Relaxed structures from a DFT study of these cases:
- the reaction [C5H7O2]* + MoO2Cl2 → Cl* + [C5H7O2]MoO2Cl* at a full inhibitor layer of acetylacetone (enol) (bound by Hacac → C5H7O2* + H*; 0.7 per nm²) on amorphous SiO2 with 4.1 OH per nm²
- the reaction O-H* + MoO2Cl2 → O-MoO2Cl* + HCl at a full inhibitor layer of acetylacetone (enol) (bound by Hacac → C5H7O2* + H*; 0.7 per nm²) on amorphous SiO2 with 4.1 OH per nm²
- MoO2Cl2 adsorbed on a full inhibitor layer of acetylacetone (enol) (bound by Hacac → C5H7O2* + H*; 0.7 per nm²) on amorphous SiO2 with 4.1 OH per nm²

They can include metastable forms and reference structures, such as a clean host or a free molecule. Learned potentials proposed many of the starting structures, and made any amorphous part.

A slab (C5Cl2H20MoO64Si29), relaxed in r2SCAN+rVV10 with the first 34 atoms held:
121
Lattice="12.0481 0 0 -0.1842 12.0409 0 0 0 27.5" pbc="T T F"
H 6.495 8.504 6
H 1.397 2.37 6.221
H 5.891 4.253 6.189
H 11.44 11.547 6.235
O 0.269 11.591 6.618
O 0.771 2.226 6.933
O 8.161 3.645 7.092
H 10.633 4.226 7.212
Si 6.606 3.958 7.436
Si 6.571 8.685 7.449
Si 0.771 0.764 7.654
O 7.192 10.182 7.743
H 2.94 4.14 7.884
Si 9.444 3.98 8.027
O 5.941 2.668 8.148
O 7.549 7.546 8.092
O 5.076 8.57 8.086
O 2.237 0.405 8.21
O 6.488 5.182 8.481
O 9.145 0.083 8.704
O 11.695 0.874 8.784
O 9.067 5.368 8.81
O 3.884 10.753 8.875
O 9.703 2.679 8.951
Si 7.654 6.183 8.968
Si 7.948 10.878 9
Si 3.326 0.06 9.347
Si 10.2 1.178 9.301
Si 4.285 9.267 9.312
O 8.806 9.659 9.647
O 2.968 8.441 9.835
O 6.863 11.426 10.101
O 5.329 9.28 10.562
O 2.308 11.819 10.685
Si 2.937 4.262 9.333
O 4.446 1.183 9.649
Si 5.318 2.541 9.644
O 2.722 5.831 9.608
O 1.785 3.359 10.036
O 4.354 3.792 9.96
O 7.353 6.406 10.545
Si 2.912 7.036 10.641
O 6.496 2.617 10.753
O 10.294 1.117 10.915
Si 9.169 9.492 11.234
O 4.35 6.951 11.401
O 11.728 3.252 11.506
Si 1.304 3.196 11.58
O 10.62 10.038 11.631
O 8.971 3.219 11.685
O 1.713 6.995 11.721
O 9.037 7.965 11.705
Si 7.051 11.504 11.703
Si 10.394 2.432 11.879
Si 5.048 8.343 11.878
Si 7.553 2.461 11.955
Si 7.724 7.055 11.968
Si 1.923 0.221 12.124
O 7.891 0.879 12.099
O 8.092 10.341 12.103
O 1.948 1.847 12.224
O 0.182 11.915 12.33
O 1.837 4.441 12.454
O 6.481 7.965 12.517
O 5.752 11.329 12.652
O 4.004 9.096 12.84
Si 11.212 10.82 12.918
Si 1.57 5.952 12.964
O 8.076 6.026 13.159
O 2.587 11.423 13.22
O 10.553 2.072 13.442
O 6.989 2.87 13.413
O 0.063 6.081 13.529
O -0.035 9.796 13.84
O 10.027 11.545 13.788
Si 3.238 10.081 13.884
O 2.671 6.245 14.119
H 7.835 10.435 14.309
Si 5.774 11.307 14.301
O 4.041 3.258 14.4
Si 10.069 0.957 14.499
H 2.666 7.152 14.464
Si 8.49 6.347 14.705
O 2.179 9.167 14.664
O 6.045 0.786 14.831
Si 7.095 2.013 14.798
O 9.978 6.985 14.756
O 7.014 10.377 14.817
O 4.416 10.648 14.857
O 8.572 1.332 14.979
Si 11.506 6.518 14.965
H 7.114 8.135 15.004
Si 0.583 9.293 15.264
O 7.432 7.329 15.428
O 8.526 4.954 15.565
O 0.364 7.701 15.591
O 11.062 0.901 15.787
H 9.414 4.748 15.897
O 6.693 2.997 16.019
Mo 3.705 3.724 15.968
H 7.227 3.816 16.017
O 2.037 4.007 16.046
O 11.437 5.234 15.977
O 10.903 9.61 15.957
H 0.222 4.752 16.089
H 11.175 1.705 16.298
O 1.208 10.251 16.544
Cl 4.78 5.598 16.592
H 8.592 10.712 16.808
H 8.655 8.986 17.064
C 10.54 9.958 17.119
Cl 4.015 2.003 17.393
C 9.081 9.933 17.401
C 0.731 10.575 17.722
C 11.471 10.391 18.081
H 2.24 0.106 18.175
H 8.865 10.1 18.453
C 1.737 11.2 18.615
H 2.625 10.567 18.667
H 11.138 10.682 19.066
H 1.341 11.378 19.611

A slab (C5H20O62Si29), relaxed in r2SCAN+rVV10 with the first 34 atoms held:
116
Lattice="12.0481 0 0 -0.1842 12.0409 0 0 0 27.5" pbc="T T F"
H 6.495 8.504 6
H 1.397 2.37 6.221
H 5.891 4.253 6.189
H 11.44 11.547 6.235
O 0.269 11.591 6.618
O 0.771 2.226 6.933
O 8.161 3.645 7.092
H 10.633 4.226 7.212
Si 6.606 3.958 7.436
Si 6.571 8.685 7.449
Si 0.771 0.764 7.654
O 7.192 10.182 7.743
H 2.94 4.14 7.884
Si 9.444 3.98 8.027
O 5.941 2.668 8.148
O 7.549 7.546 8.092
O 5.076 8.57 8.086
O 2.237 0.405 8.21
O 6.488 5.182 8.481
O 9.145 0.083 8.704
O 11.695 0.874 8.784
O 9.067 5.368 8.81
O 3.884 10.753 8.875
O 9.703 2.679 8.951
Si 7.654 6.183 8.968
Si 7.948 10.878 9
Si 3.326 0.06 9.347
Si 10.2 1.178 9.301
Si 4.285 9.267 9.312
O 8.806 9.659 9.647
O 2.968 8.441 9.835
O 6.863 11.426 10.101
O 5.329 9.28 10.562
O 2.308 11.819 10.685
Si 2.933 4.264 9.333
O 4.444 1.185 9.649
Si 5.319 2.542 9.646
O 2.721 5.835 9.599
O 1.778 3.376 10.048
O 4.349 3.792 9.958
O 7.342 6.408 10.541
Si 2.904 7.036 10.638
O 6.489 2.626 10.761
O 10.289 1.117 10.915
Si 9.172 9.49 11.23
O 4.341 6.947 11.4
O 11.717 3.253 11.512
Si 1.291 3.204 11.589
O 10.63 10.03 11.609
O 8.96 3.212 11.706
O 1.698 6.989 11.71
O 9.04 7.959 11.696
Si 7.056 11.491 11.716
Si 10.385 2.425 11.889
Si 5.044 8.339 11.87
Si 7.537 2.46 11.973
Si 7.727 7.056 11.958
Si 1.924 0.227 12.12
O 7.875 0.879 12.102
O 8.095 10.326 12.093
O 1.949 1.855 12.224
O 0.188 11.911 12.307
O 1.814 4.446 12.482
O 6.47 7.945 12.525
O 5.768 11.301 12.684
O 4.004 9.091 12.834
Si 11.215 10.819 12.894
Si 1.557 5.967 12.972
O 8.09 6.008 13.135
O 2.586 11.427 13.215
O 10.56 2.061 13.448
O 6.958 2.877 13.425
O 0.046 6.104 13.545
O -0.039 9.785 13.817
O 10.058 11.551 13.765
Si 3.243 10.086 13.871
O 2.638 6.291 14.132
Si 5.776 11.34 14.338
H 2.608 7.212 14.442
Si 10.04 0.941 14.489
O 2.185 9.154 14.639
Si 8.525 6.349 14.665
H 7.289 9.688 14.706
O 5.993 0.827 14.842
Si 7.08 2.025 14.821
O 9.971 7.06 14.763
O 8.545 1.314 14.946
O 4.411 10.643 14.852
Si 11.501 6.586 14.968
H 6.552 7.324 15.01
O 7.074 10.594 14.954
Si 0.598 9.337 15.244
O 7.464 7.413 15.301
O 8.595 4.961 15.525
O 0.371 7.747 15.605
O 10.986 0.942 15.819
H 9.488 4.776 15.858
O 11.39 5.308 15.999
O 10.96 9.65 15.997
O 6.783 2.976 16.081
H 7.308 3.794 16.063
H 0.11 4.736 16.062
O 1.254 10.417 16.412
H 10.624 1.39 16.585
H 8.63 10.713 16.737
C 10.624 10.132 17.118
H 8.797 9.075 17.299
C 9.177 10.087 17.45
C 0.807 10.904 17.543
H 2.317 0.495 17.656
C 11.57 10.721 17.979
C 1.825 11.693 18.28
H 2.718 11.086 18.44
H 8.975 10.422 18.465
H 11.259 11.134 18.927
H 1.631 0.018 19.232

A slab (C5Cl2H20MoO64Si29), relaxed in r2SCAN+rVV10 with the first 34 atoms held:
121
Lattice="12.0481 0 0 -0.1842 12.0409 0 0 0 27.5" pbc="T T F"
H 6.495 8.504 6
H 1.397 2.37 6.221
H 5.891 4.253 6.189
H 11.44 11.547 6.235
O 0.269 11.591 6.618
O 0.771 2.226 6.933
O 8.161 3.645 7.092
H 10.633 4.226 7.212
Si 6.606 3.958 7.436
Si 6.571 8.685 7.449
Si 0.771 0.764 7.654
O 7.192 10.182 7.743
H 2.94 4.14 7.884
Si 9.444 3.98 8.027
O 5.941 2.668 8.148
O 7.549 7.546 8.092
O 5.076 8.57 8.086
O 2.237 0.405 8.21
O 6.488 5.182 8.481
O 9.145 0.083 8.704
O 11.695 0.874 8.784
O 9.067 5.368 8.81
O 3.884 10.753 8.875
O 9.703 2.679 8.951
Si 7.654 6.183 8.968
Si 7.948 10.878 9
Si 3.326 0.06 9.347
Si 10.2 1.178 9.301
Si 4.285 9.267 9.312
O 8.806 9.659 9.647
O 2.968 8.441 9.835
O 6.863 11.426 10.101
O 5.329 9.28 10.562
O 2.308 11.819 10.685
Si 2.936 4.263 9.331
O 4.445 1.184 9.649
Si 5.319 2.542 9.646
O 2.738 5.838 9.579
O 4.347 3.788 9.96
O 1.775 3.397 10.065
O 7.344 6.408 10.539
Si 2.906 7.034 10.622
O 6.483 2.634 10.767
O 10.284 1.119 10.916
Si 9.174 9.487 11.23
O 4.325 6.943 11.414
O 11.715 3.25 11.527
Si 1.288 3.204 11.603
O 10.632 10.03 11.605
O 8.955 3.208 11.716
O 1.664 6.982 11.657
O 9.042 7.956 11.696
Si 7.052 11.482 11.717
Si 10.38 2.419 11.899
Si 5.05 8.333 11.871
Si 7.53 2.461 11.977
Si 7.73 7.048 11.963
Si 1.922 0.225 12.12
O 7.852 0.878 12.108
O 8.105 10.333 12.093
O 1.954 1.856 12.23
O 0.185 11.916 12.3
O 1.799 4.455 12.507
O 6.476 7.944 12.515
O 5.764 11.271 12.68
O 3.997 9.083 12.825
Si 1.49 5.986 12.921
Si 11.222 10.813 12.891
O 8.101 5.983 13.118
O 2.571 11.411 13.216
O 6.954 2.871 13.44
O 10.553 2.056 13.456
O -0.002 6.139 13.506
O -0.021 9.771 13.795
O 10.085 11.541 13.788
Si 3.232 10.068 13.865
O 2.559 6.407 14.092
Si 5.764 11.297 14.334
H 2.498 7.353 14.365
Si 10.069 0.93 14.511
H 3.87 5.786 14.595
O 2.181 9.111 14.621
Si 8.515 6.268 14.668
O 5.989 0.797 14.814
Si 7.099 1.965 14.784
O 9.935 7.043 14.761
H 7.169 9.59 14.818
O 8.544 1.258 14.924
O 4.389 10.628 14.852
Si 11.47 6.594 14.953
O 7.047 10.537 14.958
Cl 4.982 5.232 15.123
Si 0.587 9.333 15.24
O 8.712 4.824 15.438
H 6.526 6.922 15.372
O 7.438 7.255 15.369
O 0.355 7.738 15.589
H 9.655 4.682 15.662
O 10.978 0.963 15.852
O 11.378 5.297 15.951
O 10.975 9.661 15.982
O 6.866 2.889 16.106
H 0.115 4.784 16.154
O 1.273 10.41 16.383
H 10.676 1.596 16.52
H 8.652 10.686 16.722
C 10.65 10.137 17.114
O 9.548 3.014 17.346
H 8.841 9.068 17.345
Mo 7.927 3.5 17.51
C 9.207 10.092 17.454
C 0.838 10.898 17.523
H 2.343 0.492 17.627
C 11.604 10.715 17.97
Cl 7.718 5.629 18.287
C 1.861 11.686 18.251
H 2.756 11.079 18.398
H 9.007 10.462 18.457
O 7.355 2.621 18.821
H 11.299 11.134 18.916
H 1.675 0.008 19.206

A slab (C5ClH19MoO64Si29), relaxed in r2SCAN+rVV10 with the first 34 atoms held:
119
Lattice="12.0481 0 0 -0.1842 12.0409 0 0 0 27.5" pbc="T T F"
H 6.495 8.504 6
H 1.397 2.37 6.221
H 5.891 4.253 6.189
H 11.44 11.547 6.235
O 0.269 11.591 6.618
O 0.771 2.226 6.933
O 8.161 3.645 7.092
H 10.633 4.226 7.212
Si 6.606 3.958 7.436
Si 6.571 8.685 7.449
Si 0.771 0.764 7.654
O 7.192 10.182 7.743
H 2.94 4.14 7.884
Si 9.444 3.98 8.027
O 5.941 2.668 8.148
O 7.549 7.546 8.092
O 5.076 8.57 8.086
O 2.237 0.405 8.21
O 6.488 5.182 8.481
O 9.145 0.083 8.704
O 11.695 0.874 8.784
O 9.067 5.368 8.81
O 3.884 10.753 8.875
O 9.703 2.679 8.951
Si 7.654 6.183 8.968
Si 7.948 10.878 9
Si 3.326 0.06 9.347
Si 10.2 1.178 9.301
Si 4.285 9.267 9.312
O 8.806 9.659 9.647
O 2.968 8.441 9.835
O 6.863 11.426 10.101
O 5.329 9.28 10.562
O 2.308 11.819 10.685
Si 2.928 4.265 9.332
O 4.448 1.183 9.65
Si 5.315 2.545 9.644
O 2.726 5.836 9.599
O 1.772 3.375 10.045
O 4.343 3.789 9.959
O 7.348 6.415 10.538
Si 2.912 7.036 10.638
O 6.485 2.64 10.763
O 10.28 1.115 10.916
Si 9.166 9.496 11.233
O 4.349 6.949 11.399
O 11.718 3.239 11.521
Si 1.294 3.201 11.59
O 10.621 10.047 11.606
O 8.963 3.215 11.711
O 1.708 6.992 11.708
O 9.037 7.97 11.708
Si 7.043 11.506 11.706
Si 10.384 2.417 11.896
Si 5.054 8.337 11.879
Si 7.536 2.475 11.97
Si 7.736 7.044 11.963
Si 1.926 0.225 12.123
O 7.86 0.891 12.103
O 8.091 10.348 12.104
O 1.958 1.853 12.223
O 0.184 11.922 12.316
O 1.813 4.447 12.474
O 6.481 7.933 12.534
O 5.745 11.321 12.655
O 4.017 9.09 12.847
Si 11.221 10.816 12.895
Si 1.551 5.968 12.964
O 8.115 5.966 13.101
O 2.583 11.414 13.212
O 6.96 2.892 13.432
O 10.548 2.05 13.456
O 0.031 6.116 13.504
O -0.027 9.771 13.794
O 10.058 11.532 13.785
Si 3.238 10.077 13.882
O 2.617 6.274 14.139
H 7.816 10.443 14.349
Si 5.754 11.332 14.307
Si 10.063 0.931 14.513
H 2.605 7.19 14.462
Si 8.535 6.18 14.661
O 2.18 9.155 14.655
O 5.972 0.832 14.801
Si 7.095 1.99 14.781
O 9.945 6.981 14.754
O 8.527 1.243 14.911
Si 11.495 6.564 14.943
O 7.002 10.455 14.865
O 4.402 10.658 14.858
H 6.839 7.608 14.961
Si 0.579 9.321 15.238
O 8.792 4.735 15.409
O 7.366 6.966 15.447
H 9.744 4.622 15.617
O 0.354 7.729 15.585
O 10.966 0.935 15.854
O 10.913 9.617 15.94
O 11.422 5.269 15.951
O 6.872 2.932 16.089
H 0.174 4.769 16.128
O 1.192 10.388 16.43
H 10.667 1.557 16.535
H 8.554 10.573 16.829
C 10.565 9.985 17.103
H 8.764 8.87 17.15
O 9.555 2.909 17.342
C 9.123 9.861 17.436
Mo 7.976 3.522 17.484
C 0.726 10.782 17.593
H 2.21 0.383 17.809
C 11.494 10.527 18.01
Cl 7.996 5.653 18.28
C 1.713 11.552 18.388
H 8.926 10.05 18.488
H 2.609 10.946 18.545
O 7.325 2.716 18.805
H 11.171 10.856 18.985
H 1.307 11.871 19.344

A slab (C5H20O62Si29), relaxed in r2SCAN+rVV10 with the first 34 atoms held:
116
Lattice="12.0481 0 0 -0.1842 12.0409 0 0 0 27.5" pbc="T T F"
H 6.495 8.504 6
H 1.397 2.37 6.221
H 5.891 4.253 6.189
H 11.44 11.547 6.235
O 0.269 11.591 6.618
O 0.771 2.226 6.933
O 8.161 3.645 7.092
H 10.633 4.226 7.212
Si 6.606 3.958 7.436
Si 6.571 8.685 7.449
Si 0.771 0.764 7.654
O 7.192 10.182 7.743
H 2.94 4.14 7.884
Si 9.444 3.98 8.027
O 5.941 2.668 8.148
O 7.549 7.546 8.092
O 5.076 8.57 8.086
O 2.237 0.405 8.21
O 6.488 5.182 8.481
O 9.145 0.083 8.704
O 11.695 0.874 8.784
O 9.067 5.368 8.81
O 3.884 10.753 8.875
O 9.703 2.679 8.951
Si 7.654 6.183 8.968
Si 7.948 10.878 9
Si 3.326 0.06 9.347
Si 10.2 1.178 9.301
Si 4.285 9.267 9.312
O 8.806 9.659 9.647
O 2.968 8.441 9.835
O 6.863 11.426 10.101
O 5.329 9.28 10.562
O 2.308 11.819 10.685
Si 2.939 4.265 9.331
O 2.729 5.832 9.625
O 4.447 1.183 9.65
Si 5.323 2.541 9.651
O 1.777 3.361 10.014
O 4.351 3.789 9.96
O 7.325 6.413 10.537
Si 2.9 7.044 10.652
O 6.477 2.624 10.787
O 10.304 1.102 10.911
Si 9.196 9.476 11.228
O 11.679 3.284 11.435
O 4.32 6.974 11.445
Si 1.249 3.206 11.54
O 10.664 9.971 11.64
O 8.96 3.214 11.702
O 1.679 7.01 11.709
O 9.02 7.951 11.693
Si 7.085 11.5 11.702
Si 10.383 2.427 11.86
Si 5.029 8.371 11.891
Si 7.542 2.461 11.99
Si 7.689 7.068 11.96
Si 1.957 0.225 12.135
O 7.9 0.883 12.09
O 8.149 10.359 12.093
O 1.854 1.847 12.196
O 1.767 4.446 12.432
O 0.291 11.742 12.444
O 6.468 8.009 12.511
O 5.817 11.296 12.687
O 3.968 9.127 12.848
Si 1.484 5.956 12.934
Si 11.262 10.673 12.976
O 7.988 6.032 13.156
O 2.769 11.575 13.214
O 10.626 2.034 13.398
O -0.048 6.083 13.446
O 7.016 2.849 13.467
O 10.1 11.482 13.81
O -0.129 9.573 13.928
Si 3.331 10.205 13.883
O 2.538 6.211 14.135
Si 5.894 11.297 14.337
H 2.683 7.115 14.431
H 7.974 10.487 14.366
Si 10.169 0.927 14.477
Si 8.366 6.413 14.701
O 9.85 7.089 14.686
O 2.192 9.45 14.717
O 7.139 10.364 14.839
O 6.145 0.765 14.874
O 8.669 1.277 14.937
Si 7.201 1.992 14.856
Si 11.353 6.542 14.853
O 4.534 10.63 14.881
H 7.116 8.282 15.05
Si 0.697 9.212 15.342
O 7.3 7.397 15.395
O 0.222 7.668 15.548
O 8.438 5.057 15.601
O 11.168 1.029 15.754
H 11.883 4.555 15.803
O 11.213 5.24 15.848
H 11.656 0.215 15.929
H 9.346 4.84 15.872
O 6.898 2.91 16.13
H 7.318 3.789 16.089
O 11.727 10.309 16.23
H 9.165 10.28 16.852
O 1.667 9.003 16.978
C 11.19 10.042 17.412
H 9.895 11.723 17.529
C 9.849 10.636 17.629
C 1.131 8.89 18.116
C 11.849 9.297 18.353
H 9.452 10.373 18.607
H 3.007 8.295 18.921
C 1.96 8.319 19.215
H 11.39 9.125 19.315
H 1.624 7.294 19.403
H 1.831 8.878 20.141

A slab (C5Cl2H20MoO64Si29), relaxed in r2SCAN+rVV10 with the first 34 atoms held:
121
Lattice="12.0481 0 0 -0.1842 12.0409 0 0 0 27.5" pbc="T T F"
H 6.495 8.504 6
H 1.397 2.37 6.221
H 5.891 4.253 6.189
H 11.44 11.547 6.235
O 0.269 11.591 6.618
O 0.771 2.226 6.933
O 8.161 3.645 7.092
H 10.633 4.226 7.212
Si 6.606 3.958 7.436
Si 6.571 8.685 7.449
Si 0.771 0.764 7.654
O 7.192 10.182 7.743
H 2.94 4.14 7.884
Si 9.444 3.98 8.027
O 5.941 2.668 8.148
O 7.549 7.546 8.092
O 5.076 8.57 8.086
O 2.237 0.405 8.21
O 6.488 5.182 8.481
O 9.145 0.083 8.704
O 11.695 0.874 8.784
O 9.067 5.368 8.81
O 3.884 10.753 8.875
O 9.703 2.679 8.951
Si 7.654 6.183 8.968
Si 7.948 10.878 9
Si 3.326 0.06 9.347
Si 10.2 1.178 9.301
Si 4.285 9.267 9.312
O 8.806 9.659 9.647
O 2.968 8.441 9.835
O 6.863 11.426 10.101
O 5.329 9.28 10.562
O 2.308 11.819 10.685
Si 2.935 4.259 9.332
Si 5.322 2.543 9.647
O 2.715 5.828 9.612
O 4.447 1.184 9.651
O 1.786 3.348 10.031
O 4.353 3.792 9.959
O 7.367 6.409 10.547
Si 2.914 7.035 10.642
O 6.498 2.632 10.757
O 10.298 1.113 10.916
Si 9.176 9.506 11.23
O 4.356 6.947 11.393
O 11.731 3.237 11.507
Si 1.304 3.184 11.575
O 10.625 10.075 11.607
O 8.976 3.215 11.711
O 1.72 6.994 11.728
O 9.057 7.977 11.699
Si 7.059 11.51 11.705
Si 10.396 2.418 11.893
Si 5.058 8.335 11.875
Si 7.547 2.471 11.971
Si 7.745 7.067 11.966
Si 1.949 0.215 12.133
O 7.889 0.89 12.085
O 8.105 10.352 12.102
O 1.962 1.842 12.225
O 1.841 4.431 12.445
O 0.22 11.892 12.377
O 6.494 7.969 12.511
O 5.773 11.331 12.672
O 4.009 9.068 12.852
Si 11.209 10.817 12.919
Si 1.563 5.938 12.959
O 8.108 6.055 13.168
O 2.647 11.405 13.191
O 10.582 2.049 13.449
O 6.965 2.88 13.421
O 0.033 6.038 13.495
O -0.109 9.711 13.82
O 10.064 11.54 13.827
Si 3.299 10.093 13.888
O 2.625 6.219 14.144
Si 5.815 11.345 14.324
Si 10.071 0.966 14.535
H 2.666 7.127 14.476
H 7.923 10.591 14.458
Si 8.512 6.406 14.709
O 2.25 9.196 14.741
O 6.013 0.826 14.841
Si 7.097 2.032 14.82
O 9.989 7.097 14.751
O 8.54 1.279 14.9
Si 11.513 6.583 14.905
O 7.059 10.438 14.863
O 4.474 10.632 14.862
H 7.078 8.155 14.97
Si 0.643 9.378 15.212
O 7.445 7.386 15.422
O 0.412 7.756 15.466
O 8.58 5.035 15.589
O 10.897 1.079 15.913
H 0.004 4.628 15.888
H 9.473 4.826 15.906
H 11.708 0.556 16.011
O 11.425 5.348 15.99
O 6.813 2.98 16.079
H 7.311 3.815 16.063
Cl 1.237 11.326 16.119
O 11.203 9.706 16.256
O 4.199 8.018 16.64
H 8.615 8.794 16.955
H 9.005 10.511 17.035
C 10.656 9.195 17.27
C 9.226 9.542 17.479
O 1.503 8.677 17.754
Mo 3.429 8.857 17.865
Cl 4.247 10.937 18.079
C 11.27 8.275 18.172
C 0.543 7.987 18.364
H 8.95 9.524 18.532
H 1.611 6.202 18.728
H 10.58 7.737 18.81
C 0.978 6.903 19.28
O 3.85 8.068 19.285
H 0.125 6.367 19.686
H 1.586 7.3 20.096
